Relaxed crystal structures

CsIr3O6 (P-31m), relaxed in r2SCAN:
{"group": "P-31m", "cell": {"a": 5.427, "c": 7.021}, "sites": [["Ir", "1a", 0, 0, 0], ["Ir", "2c", "1/3", "2/3", 0], ["Cs", "1b", 0, 0, 0.5], ["O", "6k", 0.334, 0, 0.1312]]}

CsIr2O4 (P21/m), relaxed in r2SCAN:
{"group": "P2_1/m", "cell": {"a": 5.474, "b": 6.325, "c": 6.942, "beta": 102.92}, "sites": [["Ir", "2a", 0, 0, 0], ["Ir", "2e", 0.4982, 0.25, -0.004], ["Cs", "2e", 0.7164, 0.25, 0.5127], ["O", "4f", 0.3744, 0.004, 0.1385], ["O", "2e", 0.8693, 0.25, 0.1287], ["O", "2e", 0.13, 0.25, 0.8623]]}

Cs5Ir14O28 (P-6), relaxed in r2SCAN:
{"group": "P-6", "cell": {"a": 8.332, "c": 13.81}, "sites": [["Ir", "2h", "1/3", "2/3", 0.2474], ["Ir", "6l", 0.619, 0.523, 0.2437], ["Ir", "6l", 0.0467, 0.8087, 0.2472], ["O", "2i", "2/3", "1/3", 0.171], ["O", "6l", 0.9563, 0.1909, 0.1781], ["O", "6l", 0.3789, 0.476, 0.1758], ["O", "2g", 0, 0, 0.3087], ["O", "6l", 0.2879, 0.8598, 0.3078], ["O", "6l", 0.7146, 0.146, 0.3103], ["Cs", "1c", "1/3", "2/3", 0], ["Cs", "3j", 0.8726, 0.6371, 0], ["Cs", "1f", "2/3", "1/3", 0.5]]}

Cs3Ir8O16 (C2/m), relaxed in r2SCAN:
{"group": "C2/m", "cell": {"a": 27.484, "b": 6.276, "c": 5.453, "beta": 90.82}, "sites": [["Cs", "2a", 0, 0, 0], ["Cs", "4i", 0.2534, 0, 0.2893], ["Ir", "4i", 0.1257, 0, 0.3386], ["Ir", "4i", 0.6261, 0, 0.3389], ["Ir", "8j", 0.1263, 0.2471, 0.8408], ["O", "4i", 0.0922, 0, 0.6667], ["O", "4i", 0.5967, 0, 0.6722], ["O", "8j", 0.0925, 0.251, 0.171], ["O", "4i", 0.1611, 0, 0.0096], ["O", "4i", 0.66, 0, 0.0127], ["O", "8j", 0.1601, 0.2473, 0.5075]]}

Cs2Ir5O10 (C2/m), relaxed in r2SCAN:
{"group": "C2/m", "cell": {"a": 5.479, "b": 15.746, "c": 13.949, "beta": 100.17}, "sites": [["Cs", "2a", 0, 0, 0], ["Cs", "2c", 0, 0, 0.5], ["Cs", "4h", 0, 0.3288, 0.5], ["Ir", "4i", 0.782, 0, 0.2511], ["Ir", "8j", 0.7817, 0.1996, 0.2532], ["Ir", "8j", 0.7826, 0.4, 0.2524], ["O", "4i", 0.4202, 0, 0.1857], ["O", "8j", 0.4205, 0.2006, 0.1918], ["O", "8j", 0.4207, 0.3992, 0.187], ["O", "4i", 0.1483, 0, 0.3192], ["O", "8j", 0.1433, 0.2, 0.3231], ["O", "8j", 0.1483, 0.4014, 0.3226]]}

Cs2Ir5O10 (Amm2), relaxed in r2SCAN:
{"group": "Amm2", "cell": {"a": 13.691, "b": 15.757, "c": 5.479}, "sites": [["Cs", "2a", 0, 0, 0], ["Cs", "2b", 0.5, 0, 0.7429], ["Cs", "4e", 0.5, 0.3253, 0.7968], ["Ir", "4c", 0.2512, 0, 0.6709], ["Ir", "8f", 0.2542, 0.1996, 0.6695], ["Ir", "8f", 0.2533, 0.4002, 0.6697], ["O", "4c", 0.1866, 0, 0.3374], ["O", "8f", 0.193, 0.2003, 0.3358], ["O", "8f", 0.1871, 0.3989, 0.3379], ["O", "4c", 0.3211, 0, 0.0047], ["O", "8f", 0.3245, 0.1998, -0.0001], ["O", "8f", 0.3226, 0.4016, 0.0048]]}
